Relaxed structures from a DFT study of a Si vacancy near the interface of pseudomorphic Si0.75Ge0.25 on Si(001)

They can include metastable forms and reference structures, such as a clean host or a free molecule. Learned potentials proposed many of the starting structures, and made any amorphous part.

A periodic cell (Ge30Si209, charge -4), relaxed in r2SCAN:
239
Lattice="12.174 0 0 0 12.174 0 0 0 32.9198" pbc="T T T"
Si 7.919 0.592 0.696
Si 11.565 1.849 0.7
Si 3.04 3.025 0.719
Si 6.681 4.279 0.697
Ge 10.344 5.467 0.724
Si 1.83 6.679 0.716
Si 5.473 7.92 0.714
Ge 9.123 9.129 0.721
Ge 0.631 10.303 0.699
Si 4.273 11.558 0.725
Ge 0.016 0.018 2.103
Si 3.663 1.205 2.095
Ge 7.312 2.433 2.098
Si 10.969 3.621 2.122
Si 2.408 4.841 2.071
Si 6.107 6.099 2.066
Si 9.751 7.3 2.134
Si 1.233 8.47 2.122
Si 4.863 9.728 2.102
Si 8.477 10.969 2.104
Si 1.872 0.591 3.486
Si 5.475 1.777 3.482
Si 9.167 3.009 3.501
Si 0.607 4.26 3.475
Ge 4.253 5.479 3.454
Si 7.914 6.693 3.455
Si 11.584 7.877 3.493
Si 3.046 9.119 3.483
Si 6.681 10.332 3.484
Ge 10.314 11.55 3.52
Si 7.308 8.493 4.821
Si 2.475 10.951 4.849
Si 9.722 1.219 4.925
Ge 1.216 2.416 4.888
Ge 4.874 3.605 4.899
Ge 8.534 4.859 4.877
Si 0.008 6.058 4.876
Si 3.617 7.299 4.861
Si 10.983 9.687 4.854
Si 6.093 12.151 4.867
Si 1.831 6.653 6.248
Ge 5.487 7.855 6.233
Ge 9.155 9.048 6.24
Si 4.27 11.58 6.237
Si 7.893 0.598 6.264
Si 11.545 1.802 6.295
Si 3.038 3.022 6.312
Si 6.711 4.224 6.293
Si 10.388 5.442 6.278
Ge 0.636 10.331 6.253
Si 3.664 1.194 7.649
Si 1.227 8.458 7.622
Ge 4.886 9.744 7.645
Si 7.307 2.405 7.652
Si 10.967 3.628 7.662
Si 2.441 4.85 7.654
Si 6.084 6.022 7.658
Si 9.747 7.217 7.668
Ge 8.537 10.924 7.669
Si 0.011 12.17 7.663
Si 1.841 0.592 9.018
Si 5.481 1.821 9.021
Si 9.136 3.003 9.019
Si 0.623 4.236 9.03
Si 4.272 5.405 9.031
Si 7.913 6.622 9.005
Si 10.395 11.538 9.05
Ge 11.596 7.859 9.066
Ge 3.021 9.079 9.058
Si 6.708 10.283 9.071
Si 9.742 1.178 10.385
Si 1.264 2.422 10.379
Si 4.874 3.609 10.434
Si 8.491 4.817 10.372
Si 10.971 9.724 10.442
Si 2.388 10.941 10.4
Ge 6.117 12.153 10.411
Si 0.093 6.019 10.473
Ge 3.677 7.201 10.493
Ge 7.284 8.413 10.475
Ge 10.327 5.487 11.748
Si 7.959 0.608 11.801
Ge 11.596 1.773 11.764
Si 3.034 3.017 11.801
Si 6.707 4.246 11.79
Si 9.143 9.135 11.799
Si 0.633 10.286 11.809
Ge 4.225 11.511 11.801
Si 1.899 6.53 11.942
Si 5.496 7.701 11.958
Si 7.292 2.419 13.13
Si 3.65 1.202 13.156
Ge 10.942 3.641 13.19
Si 9.713 7.323 13.153
Si 1.29 8.453 13.162
Ge 4.889 9.635 13.218
Si 8.527 10.955 13.161
Si 0.028 12.104 13.177
Si 2.643 4.734 13.378
Si 6.016 5.844 13.401
Si 1.856 0.534 14.519
Ge 5.369 2.134 14.547
Si 9.055 3.094 14.53
Si 0.657 4.217 14.498
Si 7.905 6.716 14.516
Ge 11.573 7.924 14.521
Si 10.35 11.56 14.518
Si 3.082 8.933 14.615
Si 6.705 10.424 14.56
Si 4.549 4.662 15.242
Si 6.028 0.135 15.845
Ge 9.699 1.244 15.893
Ge 1.236 2.402 15.92
Si 8.5 4.928 15.917
Ge 0.051 6.046 15.927
Si 3.757 7.025 15.942
Si 7.291 8.557 15.893
Si 10.947 9.77 15.915
Si 2.461 10.866 15.885
Si 3.158 3.301 17.041
Si 6.489 4.431 17.038
Si 4.245 11.637 17.225
Si 7.824 0.667 17.258
Si 11.541 1.851 17.29
Si 10.33 5.491 17.274
Si 1.876 6.735 17.316
Si 5.461 7.966 17.27
Si 9.11 9.166 17.258
Si 0.607 10.38 17.26
Si 3.658 1.394 18.468
Si 7.194 2.589 18.48
Si 12.166 0.033 18.624
Si 10.934 3.681 18.639
Si 2.417 4.883 18.629
Si 6.101 6.143 18.609
Si 9.731 7.338 18.621
Si 1.21 8.565 18.628
Si 4.86 9.815 18.6
Si 8.488 11.011 18.606
Si 1.855 0.71 19.9
Si 5.454 1.899 19.915
Si 9.046 3.099 19.915
Si 0.592 4.298 19.992
Si 4.258 5.527 19.962
Si 7.905 6.741 19.989
Si 11.555 7.954 19.982
Si 3.042 9.192 19.971
Si 6.679 10.395 19.98
Si 10.325 11.605 19.97
Si 6.069 0.071 21.303
Si 9.692 1.275 21.3
Si 1.205 2.47 21.332
Si 4.857 3.699 21.323
Si 8.507 4.906 21.335
Si 12.159 6.126 21.345
Si 3.645 7.35 21.328
Si 7.294 8.569 21.344
Si 10.936 9.782 21.338
Si 2.437 11.043 21.296
Si 7.891 0.651 22.686
Si 11.535 1.864 22.673
Si 3.034 3.084 22.691
Si 6.681 4.295 22.697
Si 10.334 5.51 22.701
Si 1.82 6.741 22.695
Si 5.467 7.952 22.7
Si 9.118 9.171 22.708
Si 0.607 10.41 22.67
Si 4.255 11.621 22.68
Si 12.15 0.042 24.048
Si 1.209 8.574 24.045
Si 4.858 9.786 24.049
Si 3.641 1.258 24.058
Si 7.293 2.469 24.061
Si 10.947 3.682 24.06
Si 2.425 4.908 24.057
Si 6.075 6.121 24.061
Si 9.725 7.336 24.064
Si 8.505 11 24.061
Si 1.81 0.644 25.415
Si 5.469 1.854 25.426
Si 9.123 3.068 25.426
Si 0.602 4.29 25.423
Si 4.252 5.506 25.425
Si 7.903 6.721 25.43
Si 11.56 7.948 25.416
Si 3.035 9.169 25.417
Si 6.683 10.379 25.424
Si 10.336 11.597 25.425
Si 6.075 0.025 26.792
Si 9.732 1.244 26.795
Si 1.21 2.463 26.79
Si 4.862 3.677 26.79
Si 8.512 4.89 26.791
Si 12.167 6.117 26.784
Si 3.642 7.335 26.782
Si 7.295 8.548 26.789
Si 10.946 9.766 26.787
Si 2.422 10.989 26.784
Si 7.905 0.625 28.156
Si 11.562 1.848 28.158
Si 3.04 3.062 28.156
Si 6.688 4.274 28.158
Si 10.342 5.493 28.151
Si 1.822 6.718 28.151
Si 5.471 7.929 28.151
Si 9.124 9.15 28.155
Si 0.602 10.368 28.151
Si 4.249 11.586 28.156
Si 0 0.017 29.521
Si 3.647 1.236 29.526
Si 7.295 2.445 29.526
Si 10.953 3.669 29.529
Si 2.432 4.889 29.518
Si 6.074 6.098 29.519
Si 9.728 7.314 29.516
Si 1.214 8.54 29.52
Si 4.864 9.751 29.514
Si 8.516 10.973 29.524
Si 1.827 0.615 30.892
Si 5.473 1.832 30.9
Si 9.123 3.046 30.89
Si 0.614 4.271 30.889
Si 4.255 5.486 30.895
Si 7.901 6.702 30.881
Si 11.561 7.913 30.875
Si 3.049 9.132 30.887
Si 6.688 10.356 30.884
Si 10.35 11.58 30.884
Si 8.492 4.869 32.24
Si 0.017 6.099 32.247
Si 7.274 8.518 32.242
Si 10.952 9.738 32.22
Si 2.473 10.964 32.244
Si 6.087 -0.001 32.262
Si 9.742 1.221 32.261
Si 1.218 2.441 32.257
Si 4.855 3.655 32.266
Si 3.648 7.307 32.268

A periodic cell (Ge30Si209, charge -4), relaxed in r2SCAN:
239
Lattice="12.174 0 0 0 12.174 0 0 0 32.9198" pbc="T T T"
Si 7.919 0.601 0.694
Si 11.566 1.858 0.698
Si 3.04 3.033 0.715
Si 6.682 4.288 0.694
Ge 10.346 5.479 0.722
Si 1.831 6.686 0.714
Si 5.474 7.927 0.713
Ge 9.124 9.137 0.72
Ge 0.631 10.31 0.697
Si 4.271 11.566 0.721
Ge 0.021 0.031 2.099
Si 3.669 1.219 2.09
Ge 7.322 2.449 2.094
Si 10.98 3.639 2.117
Si 2.416 4.853 2.07
Si 6.117 6.112 2.066
Si 9.759 7.316 2.135
Si 1.24 8.482 2.12
Si 4.867 9.741 2.099
Si 8.482 10.983 2.101
Si 1.877 0.615 3.48
Si 5.481 1.802 3.474
Si 9.179 3.037 3.493
Si 0.616 4.284 3.476
Ge 4.26 5.5 3.451
Si 7.923 6.714 3.455
Si 11.593 7.901 3.495
Si 3.053 9.139 3.482
Si 6.685 10.355 3.478
Ge 10.318 11.574 3.517
Si 7.318 8.521 4.814
Si 2.486 10.98 4.841
Si 6.106 0.01 4.856
Si 9.742 1.255 4.914
Ge 1.23 2.443 4.886
Ge 4.889 3.632 4.895
Ge 8.556 4.886 4.878
Si 0.026 6.087 4.88
Si 3.631 7.324 4.861
Si 10.994 9.718 4.853
Si 7.909 0.649 6.242
Ge 5.502 7.888 6.231
Ge 9.162 9.084 6.234
Si 4.281 11.623 6.223
Si 11.56 1.839 6.297
Si 3.052 3.057 6.307
Si 6.729 4.259 6.287
Si 10.41 5.473 6.284
Si 1.847 6.696 6.256
Ge 0.645 10.378 6.251
Si 3.686 1.236 7.646
Si 7.33 2.448 7.647
Si 1.242 8.516 7.621
Ge 4.905 9.793 7.625
Ge 8.566 10.989 7.638
Si 0.038 0.045 7.673
Si 10.994 3.661 7.677
Si 2.458 4.886 7.651
Si 6.11 6.058 7.655
Si 9.761 7.256 7.661
Si 1.872 0.652 9.033
Si 5.504 1.868 9.012
Si 9.156 3.041 9.026
Si 0.657 4.274 9.047
Si 4.291 5.452 9.019
Si 7.939 6.654 9.009
Ge 3.035 9.171 9.047
Si 6.736 10.366 9.023
Si 10.412 11.588 9.043
Ge 11.603 7.917 9.055
Ge 6.145 0.035 10.404
Si 9.77 1.219 10.392
Si 1.313 2.473 10.424
Si 4.903 3.659 10.424
Si 8.519 4.848 10.396
Ge 3.684 7.279 10.435
Ge 7.341 8.516 10.398
Si 10.99 9.782 10.439
Si 2.431 11.026 10.435
Si 0.093 6.076 10.451
Si 7.984 0.637 11.801
Ge 11.628 1.811 11.774
Si 3.109 3.08 11.848
Si 6.723 4.264 11.801
Ge 10.367 5.508 11.773
Si 5.522 7.884 11.809
Si 9.17 9.172 11.797
Si 0.645 10.366 11.804
Ge 4.269 11.649 11.849
Si 1.892 6.652 11.881
Si 1.267 8.533 13.145
Si 7.342 2.433 13.156
Ge 11.019 3.665 13.225
Si 6.095 6.085 13.184
Si 9.721 7.346 13.157
Ge 4.902 9.722 13.196
Si 8.557 10.98 13.171
Si 0.068 12.167 13.205
Si 3.756 1.331 13.29
Si 2.618 4.881 13.304
Si 9.111 3.098 14.537
Si 7.925 6.685 14.52
Ge 11.573 7.946 14.522
Si 10.384 11.58 14.534
Si 1.902 0.633 14.557
Si 0.729 4.27 14.559
Si 3.032 9.127 14.566
Si 6.751 10.357 14.564
Ge 5.586 2.065 14.77
Si 4.484 5.397 14.767
Si 6.117 0.001 15.896
Ge 9.754 1.252 15.921
Si 8.216 4.793 15.891
Ge 12.117 6.042 15.943
Si 3.642 7.294 15.887
Si 7.291 8.498 15.895
Si 10.944 9.773 15.926
Si 2.452 10.966 15.912
Ge 1.43 2.495 15.992
Si 5.824 4.044 16.697
Si 10.146 5.402 17.222
Si 7.883 0.607 17.311
Si 11.639 1.864 17.296
Si 3.399 3.174 17.338
Si 1.83 6.679 17.296
Si 5.44 7.918 17.269
Si 9.108 9.118 17.262
Si 0.61 10.364 17.27
Si 4.278 11.589 17.269
Si 7.092 2.526 18.431
Si 5.941 5.923 18.427
Si 12.161 0.004 18.64
Si 3.646 1.234 18.647
Si 10.875 3.649 18.622
Si 9.674 7.258 18.597
Si 1.193 8.515 18.624
Si 4.848 9.749 18.623
Si 8.499 10.941 18.632
Si 2.411 4.849 18.665
Si 8.972 3.026 19.871
Si 7.783 6.603 19.856
Si 1.812 0.61 19.988
Si 5.479 1.798 19.988
Si 0.542 4.263 19.974
Si 4.227 5.5 19.994
Si 11.515 7.889 19.959
Si 3.019 9.132 19.987
Si 6.67 10.333 19.992
Si 10.32 11.557 19.983
Si 9.661 1.233 21.289
Si 1.172 2.438 21.335
Si 4.839 3.643 21.326
Si 8.461 4.847 21.284
Si 12.135 6.084 21.343
Si 7.251 8.45 21.281
Si 10.922 9.718 21.331
Si 3.622 7.31 21.36
Si 2.408 10.954 21.351
Si 6.069 12.159 21.359
Si 7.891 0.595 22.707
Si 11.503 1.825 22.669
Si 3.01 3.046 22.692
Si 6.662 4.25 22.69
Si 10.288 5.467 22.669
Si 1.79 6.696 22.706
Si 5.452 7.909 22.707
Si 9.079 9.09 22.664
Si 0.574 10.335 22.699
Si 4.236 11.559 22.712
Si 12.13 0 24.044
Si 10.916 3.649 24.045
Si 8.495 10.928 24.047
Si 3.62 1.219 24.06
Si 7.278 2.428 24.06
Si 2.406 4.867 24.062
Si 6.061 6.076 24.062
Si 9.703 7.288 24.052
Si 1.186 8.518 24.071
Si 4.849 9.734 24.072
Si 1.79 0.607 25.415
Si 5.451 1.823 25.424
Si 9.104 3.037 25.424
Si 0.574 4.257 25.415
Si 4.236 5.473 25.426
Si 7.887 6.688 25.429
Si 11.531 7.903 25.423
Si 3.02 9.125 25.428
Si 6.676 10.343 25.431
Si 10.319 11.548 25.416
Si 9.717 1.207 26.784
Si 1.192 2.434 26.783
Si 4.849 3.648 26.79
Si 8.501 4.861 26.792
Si 12.15 6.08 26.788
Si 3.632 7.3 26.791
Si 7.288 8.516 26.793
Si 10.936 9.732 26.789
Si 2.413 10.959 26.784
Si 6.067 12.173 26.79
Si 7.894 0.607 28.155
Si 11.546 1.822 28.151
Si 3.024 3.042 28.151
Si 6.676 4.254 28.158
Si 10.328 5.47 28.156
Si 1.808 6.693 28.153
Si 5.462 7.907 28.154
Si 9.114 9.13 28.159
Si 0.593 10.345 28.151
Si 4.241 11.565 28.154
Si 12.168 0 29.517
Si 3.641 1.22 29.521
Si 7.289 2.431 29.526
Si 10.945 3.648 29.526
Si 2.425 4.87 29.518
Si 6.07 6.082 29.521
Si 9.724 7.299 29.518
Si 1.211 8.523 29.518
Si 4.86 9.737 29.514
Si 8.51 10.96 29.524
Si 1.821 0.608 30.888
Si 5.466 1.826 30.896
Si 9.117 3.04 30.89
Si 0.606 4.261 30.886
Si 4.248 5.478 30.894
Si 7.896 6.696 30.881
Si 11.557 7.907 30.874
Si 3.045 9.124 30.885
Si 6.684 10.35 30.885
Si 10.344 11.574 30.883
Si 8.494 4.869 32.239
Si 0.019 6.096 32.244
Si 7.275 8.517 32.242
Si 10.953 9.736 32.219
Si 2.472 10.962 32.24
Si 6.086 -0.001 32.26
Si 9.743 1.22 32.26
Si 1.219 2.438 32.253
Si 4.856 3.654 32.264
Si 3.649 7.305 32.267

A periodic cell (Ge30Si209, charge -4), relaxed in r2SCAN:
239
Lattice="12.174 0 0 0 12.174 0 0 0 32.9198" pbc="T T T"
Si 7.912 0.598 0.693
Si 11.558 1.854 0.7
Si 3.034 3.032 0.718
Si 6.675 4.287 0.695
Ge 10.338 5.474 0.724
Si 1.824 6.683 0.718
Si 5.466 7.926 0.713
Ge 9.117 9.135 0.72
Ge 0.625 10.307 0.699
Si 4.264 11.566 0.723
Ge 12.171 0.021 2.103
Si 3.644 1.211 2.094
Ge 7.296 2.439 2.093
Si 10.953 3.626 2.12
Si 2.391 4.844 2.074
Si 6.092 6.104 2.065
Si 9.735 7.306 2.135
Si 1.215 8.474 2.124
Si 4.841 9.735 2.1
Si 8.459 10.974 2.101
Si 1.847 0.607 3.486
Si 5.452 1.793 3.477
Si 9.146 3.021 3.497
Si 0.584 4.27 3.477
Ge 4.232 5.493 3.452
Si 7.893 6.705 3.453
Si 11.562 7.888 3.497
Si 3.022 9.133 3.485
Si 6.655 10.348 3.478
Ge 10.289 11.562 3.52
Si 7.271 8.508 4.81
Si 2.439 10.967 4.849
Si 9.691 1.232 4.921
Ge 1.179 2.426 4.894
Ge 4.843 3.618 4.897
Ge 8.504 4.869 4.874
Si 12.149 6.065 4.879
Si 3.586 7.311 4.861
Si 10.948 9.698 4.856
Si 6.062 12.169 4.861
Si 1.794 6.672 6.247
Ge 5.454 7.875 6.23
Ge 9.107 9.066 6.233
Si 4.234 11.609 6.229
Si 7.856 0.622 6.258
Si 11.5 1.818 6.305
Si 3.002 3.041 6.31
Si 6.678 4.243 6.29
Si 10.35 5.453 6.283
Ge 0.592 10.361 6.256
Si 1.176 8.482 7.61
Ge 4.849 9.773 7.63
Si 12.129 0.018 7.684
Si 3.619 1.215 7.651
Si 7.266 2.427 7.65
Si 10.914 3.639 7.679
Si 2.393 4.866 7.653
Si 6.042 6.038 7.655
Si 9.677 7.23 7.656
Ge 8.496 10.95 7.659
Si 1.793 0.623 9.026
Si 5.439 1.843 9.014
Si 9.075 3.021 9.044
Si 0.576 4.254 9.035
Si 4.225 5.427 9.022
Si 7.857 6.626 9.02
Ge 11.517 7.899 9.027
Ge 2.973 9.127 9.029
Si 6.669 10.319 9.055
Si 10.325 11.568 9.073
Ge 6.082 0.009 10.405
Si 9.664 1.204 10.427
Si 1.213 2.445 10.405
Si 4.818 3.628 10.427
Si 8.414 4.823 10.417
Si 12.154 6.063 10.417
Ge 3.619 7.25 10.443
Si 10.908 9.738 10.441
Si 2.343 10.97 10.4
Ge 7.245 8.451 10.452
Ge 11.535 1.793 11.783
Si 3.004 3.038 11.815
Si 6.616 4.225 11.841
Ge 10.269 5.493 11.764
Si 1.769 6.658 11.82
Si 9.092 9.131 11.815
Si 0.567 10.329 11.79
Ge 4.188 11.568 11.784
Si 7.871 0.638 11.863
Si 5.43 7.786 11.898
Si 1.201 8.513 13.146
Si 3.614 1.218 13.19
Ge 10.877 3.65 13.22
Si 2.398 4.864 13.194
Si 9.63 7.302 13.186
Ge 4.848 9.696 13.198
Si 8.497 10.956 13.172
Si 12.161 12.127 13.183
Si 7.163 2.423 13.258
Si 5.94 5.945 13.323
Si 1.8 0.603 14.522
Si 0.598 4.216 14.533
Ge 11.512 7.922 14.531
Si 10.329 11.555 14.526
Si 9.002 3.057 14.572
Si 7.824 6.64 14.572
Si 2.99 9.113 14.566
Si 6.712 10.338 14.564
Ge 5.277 1.954 14.767
Si 4.106 5.267 14.784
Ge 9.777 1.245 15.922
Ge 1.526 2.525 15.938
Ge 12.144 6.039 15.94
Si 3.609 7.286 15.898
Si 7.286 8.501 15.915
Si 10.939 9.773 15.927
Si 2.446 10.975 15.896
Si 6.095 12.161 15.892
Si 8.316 4.811 15.978
Si 3.981 3.424 16.695
Si 11.712 1.89 17.236
Si 7.902 0.614 17.29
Si 6.394 4.17 17.323
Si 10.235 5.432 17.283
Si 1.838 6.71 17.319
Si 5.453 7.897 17.27
Si 9.121 9.127 17.273
Si 0.621 10.38 17.261
Si 4.289 11.579 17.269
Si 3.81 1.426 18.404
Si 2.659 4.814 18.439
Si 0.064 0.055 18.608
Si 7.335 2.459 18.649
Si 11.019 3.659 18.62
Si 9.751 7.304 18.63
Si 1.23 8.555 18.629
Si 4.883 9.743 18.62
Si 8.543 10.967 18.634
Si 6.108 6.09 18.654
Si 1.968 0.722 19.844
Si 0.767 4.274 19.856
Si 5.518 1.817 19.984
Si 9.191 3.047 19.979
Si 4.277 5.521 19.996
Si 7.936 6.713 19.996
Si 11.592 7.922 19.978
Si 3.067 9.155 19.989
Si 6.716 10.353 19.99
Si 10.4 11.588 19.966
Si 9.779 1.223 21.345
Si 1.28 2.462 21.281
Si 4.907 3.668 21.326
Si 8.566 4.874 21.337
Si 0.085 6.071 21.278
Si 10.991 9.758 21.334
Si 2.491 11.042 21.274
Si 6.119 0.007 21.355
Si 3.675 7.332 21.361
Si 7.333 8.536 21.358
Si 7.951 0.614 22.707
Si 11.627 1.845 22.668
Si 3.081 3.063 22.687
Si 6.731 4.268 22.696
Si 10.417 5.482 22.664
Si 1.852 6.714 22.703
Si 5.506 7.931 22.717
Si 9.168 9.15 22.706
Si 0.665 10.395 22.658
Si 4.289 11.581 22.703
Si 0.038 0.021 24.048
Si 11 3.659 24.045
Si 9.787 7.306 24.042
Si 1.248 8.556 24.042
Si 3.679 1.236 24.059
Si 7.336 2.442 24.063
Si 2.464 4.881 24.059
Si 6.12 6.093 24.063
Si 4.893 9.755 24.071
Si 8.555 10.968 24.076
Si 1.856 0.623 25.426
Si 5.506 1.836 25.426
Si 9.168 3.053 25.416
Si 0.639 4.273 25.424
Si 4.289 5.486 25.425
Si 7.955 6.702 25.415
Si 11.598 7.936 25.415
Si 3.067 9.142 25.427
Si 6.722 10.36 25.432
Si 10.386 11.583 25.424
Si 6.106 0.008 26.795
Si 9.765 1.229 26.79
Si 1.238 2.445 26.792
Si 4.891 3.658 26.791
Si 8.547 4.872 26.784
Si 0.023 6.101 26.782
Si 3.671 7.31 26.787
Si 7.331 8.524 26.785
Si 10.979 9.751 26.789
Si 2.454 10.967 26.791
Si 10.368 5.485 28.148
Si 5.5 7.915 28.148
Si 7.932 0.618 28.154
Si 11.586 1.839 28.16
Si 3.064 3.052 28.157
Si 6.716 4.265 28.153
Si 1.846 6.704 28.154
Si 9.15 9.141 28.154
Si 0.629 10.357 28.156
Si 4.277 11.573 28.16
Si 0.014 0.006 29.522
Si 3.662 1.224 29.527
Si 7.311 2.436 29.523
Si 10.968 3.661 29.528
Si 2.446 4.876 29.521
Si 6.091 6.085 29.518
Si 9.745 7.305 29.514
Si 1.231 8.527 29.522
Si 4.882 9.737 29.514
Si 8.531 10.964 29.522
Si 1.836 0.613 30.893
Si 5.484 1.831 30.897
Si 9.134 3.046 30.889
Si 0.623 4.268 30.89
Si 4.265 5.483 30.894
Si 7.912 6.701 30.879
Si 11.571 7.91 30.875
Si 3.06 9.128 30.887
Si 6.699 10.353 30.884
Si 10.358 11.577 30.884
Si 8.493 4.867 32.239
Si 0.017 6.095 32.248
Si 7.274 8.515 32.242
Si 10.952 9.734 32.22
Si 2.471 10.959 32.243
Si 9.741 1.219 32.259
Si 1.217 2.437 32.258
Si 4.855 3.652 32.264
Si 3.648 7.303 32.269
Si 6.085 12.17 32.26

A periodic cell (Ge30Si209, charge -3, net moment 1 μB), relaxed in r2SCAN:
239
Lattice="12.174 0 0 0 12.174 0 0 0 32.9198" pbc="T T T"
Si 7.918 0.592 0.697
Si 11.565 1.848 0.701
Si 3.04 3.025 0.719
Si 6.681 4.279 0.698
Ge 10.344 5.467 0.724
Si 1.83 6.679 0.716
Si 5.472 7.919 0.713
Ge 9.123 9.129 0.721
Ge 0.63 10.303 0.699
Si 4.273 11.558 0.724
Ge 0.016 0.017 2.103
Si 3.663 1.205 2.095
Ge 7.312 2.433 2.099
Si 10.968 3.621 2.121
Si 2.408 4.841 2.072
Si 6.107 6.1 2.067
Si 9.751 7.3 2.133
Si 1.233 8.471 2.12
Si 4.863 9.728 2.102
Si 8.478 10.969 2.104
Si 1.872 0.591 3.487
Si 5.475 1.776 3.483
Si 9.166 3.009 3.501
Si 0.607 4.259 3.475
Ge 4.253 5.478 3.454
Si 7.914 6.693 3.455
Si 11.585 7.877 3.492
Si 3.047 9.118 3.482
Si 6.681 10.332 3.484
Ge 10.314 11.55 3.52
Si 7.308 8.493 4.821
Si 2.475 10.95 4.849
Si 9.722 1.218 4.925
Ge 1.216 2.416 4.888
Ge 4.874 3.605 4.899
Ge 8.535 4.859 4.877
Si 0.009 6.058 4.876
Si 3.618 7.299 4.861
Si 10.983 9.687 4.854
Si 6.094 12.151 4.868
Si 1.832 6.653 6.248
Ge 5.487 7.855 6.233
Ge 9.154 9.048 6.24
Si 4.27 11.579 6.237
Si 7.892 0.598 6.265
Si 11.544 1.801 6.294
Si 3.037 3.022 6.311
Si 6.712 4.223 6.292
Si 10.389 5.442 6.277
Ge 0.636 10.33 6.253
Si 3.664 1.194 7.649
Si 1.227 8.458 7.623
Ge 4.886 9.743 7.645
Si 7.307 2.405 7.652
Si 10.968 3.627 7.662
Si 2.441 4.85 7.654
Si 6.085 6.022 7.657
Si 9.748 7.218 7.667
Ge 8.537 10.924 7.669
Si 0.011 12.169 7.662
Si 1.84 0.591 9.018
Si 5.481 1.82 9.021
Si 9.136 3.002 9.019
Si 0.623 4.236 9.03
Si 4.273 5.404 9.031
Si 7.913 6.621 9.004
Si 10.395 11.537 9.05
Ge 11.596 7.859 9.066
Ge 3.022 9.078 9.059
Si 6.707 10.282 9.07
Si 9.742 1.178 10.385
Si 1.264 2.422 10.38
Si 4.875 3.609 10.433
Si 8.493 4.817 10.372
Si 10.972 9.724 10.443
Si 2.389 10.94 10.4
Ge 6.117 12.152 10.411
Si 0.094 6.019 10.474
Ge 3.678 7.201 10.493
Ge 7.285 8.413 10.473
Ge 10.328 5.487 11.748
Si 7.958 0.607 11.8
Ge 11.596 1.772 11.764
Si 3.035 3.016 11.8
Si 6.708 4.246 11.789
Si 9.143 9.134 11.798
Si 0.633 10.285 11.809
Ge 4.225 11.51 11.801
Si 1.9 6.53 11.943
Si 5.497 7.7 11.957
Si 7.292 2.42 13.128
Si 3.65 1.201 13.156
Ge 10.943 3.64 13.189
Si 9.714 7.323 13.154
Si 1.29 8.453 13.162
Ge 4.889 9.635 13.218
Si 8.527 10.955 13.161
Si 0.028 12.104 13.177
Si 2.644 4.733 13.379
Si 6.017 5.843 13.399
Si 1.856 0.534 14.52
Ge 5.369 2.135 14.546
Si 9.056 3.093 14.53
Si 0.656 4.217 14.499
Si 7.905 6.716 14.516
Ge 11.572 7.923 14.522
Si 10.35 11.559 14.518
Si 3.082 8.932 14.615
Si 6.704 10.425 14.56
Si 4.549 4.662 15.239
Si 6.028 0.137 15.844
Ge 9.699 1.244 15.893
Ge 1.236 2.401 15.92
Si 8.5 4.927 15.916
Ge 0.05 6.046 15.928
Si 3.757 7.024 15.942
Si 7.29 8.558 15.893
Si 10.947 9.77 15.915
Si 2.461 10.866 15.885
Si 3.157 3.3 17.042
Si 6.489 4.43 17.036
Si 4.245 11.638 17.225
Si 7.824 0.668 17.257
Si 11.541 1.85 17.29
Si 10.329 5.49 17.274
Si 1.875 6.735 17.317
Si 5.461 7.966 17.269
Si 9.11 9.166 17.258
Si 0.607 10.38 17.26
Si 3.657 1.394 18.468
Si 7.193 2.589 18.48
Si 12.166 0.033 18.624
Si 10.933 3.681 18.639
Si 2.416 4.883 18.63
Si 6.1 6.143 18.609
Si 9.731 7.338 18.621
Si 1.21 8.565 18.628
Si 4.859 9.815 18.6
Si 8.488 11.011 18.606
Si 1.855 0.711 19.901
Si 5.454 1.9 19.915
Si 9.044 3.099 19.915
Si 0.591 4.298 19.992
Si 4.257 5.527 19.962
Si 7.904 6.741 19.989
Si 11.555 7.954 19.982
Si 3.042 9.192 19.971
Si 6.678 10.395 19.98
Si 10.325 11.605 19.969
Si 6.069 0.072 21.303
Si 9.692 1.275 21.299
Si 1.204 2.471 21.333
Si 4.857 3.699 21.323
Si 8.507 4.906 21.335
Si 12.159 6.126 21.346
Si 3.645 7.351 21.328
Si 7.294 8.569 21.343
Si 10.936 9.783 21.337
Si 2.437 11.043 21.296
Si 7.891 0.651 22.686
Si 11.534 1.864 22.673
Si 3.034 3.085 22.692
Si 6.681 4.295 22.697
Si 10.333 5.51 22.701
Si 1.82 6.741 22.695
Si 5.466 7.953 22.7
Si 9.117 9.171 22.709
Si 0.606 10.409 22.67
Si 4.254 11.621 22.681
Si 12.15 0.042 24.048
Si 1.209 8.574 24.045
Si 4.858 9.786 24.05
Si 3.641 1.259 24.058
Si 7.293 2.47 24.062
Si 10.947 3.683 24.06
Si 2.425 4.908 24.058
Si 6.075 6.121 24.061
Si 9.725 7.336 24.064
Si 8.505 11 24.061
Si 1.81 0.644 25.415
Si 5.469 1.854 25.426
Si 9.123 3.068 25.426
Si 0.602 4.29 25.423
Si 4.252 5.507 25.425
Si 7.903 6.721 25.43
Si 11.56 7.948 25.416
Si 3.035 9.169 25.416
Si 6.683 10.38 25.424
Si 10.336 11.597 25.425
Si 6.075 0.026 26.793
Si 9.732 1.244 26.796
Si 1.21 2.464 26.791
Si 4.862 3.678 26.79
Si 8.512 4.89 26.792
Si 12.167 6.117 26.785
Si 3.642 7.336 26.782
Si 7.295 8.548 26.789
Si 10.946 9.766 26.787
Si 2.422 10.989 26.784
Si 7.904 0.625 28.157
Si 11.562 1.848 28.159
Si 3.04 3.063 28.157
Si 6.688 4.274 28.158
Si 10.342 5.494 28.152
Si 1.822 6.718 28.151
Si 5.471 7.929 28.15
Si 9.123 9.15 28.155
Si 0.603 10.368 28.151
Si 4.249 11.586 28.156
Si 0 0.017 29.521
Si 3.647 1.236 29.526
Si 7.295 2.445 29.526
Si 10.953 3.67 29.529
Si 2.432 4.889 29.518
Si 6.074 6.099 29.519
Si 9.728 7.315 29.516
Si 1.215 8.54 29.519
Si 4.864 9.751 29.514
Si 8.516 10.973 29.524
Si 1.826 0.615 30.892
Si 5.473 1.832 30.9
Si 9.124 3.046 30.89
Si 0.614 4.271 30.889
Si 4.255 5.486 30.895
Si 7.901 6.702 30.88
Si 11.561 7.914 30.875
Si 3.049 9.132 30.886
Si 6.688 10.356 30.884
Si 10.349 11.579 30.884
Si 8.493 4.869 32.24
Si 0.017 6.099 32.248
Si 7.274 8.518 32.243
Si 10.952 9.738 32.222
Si 2.472 10.963 32.244
Si 6.087 -0.001 32.262
Si 9.742 1.221 32.262
Si 1.219 2.441 32.257
Si 4.856 3.656 32.266
Si 3.648 7.308 32.268
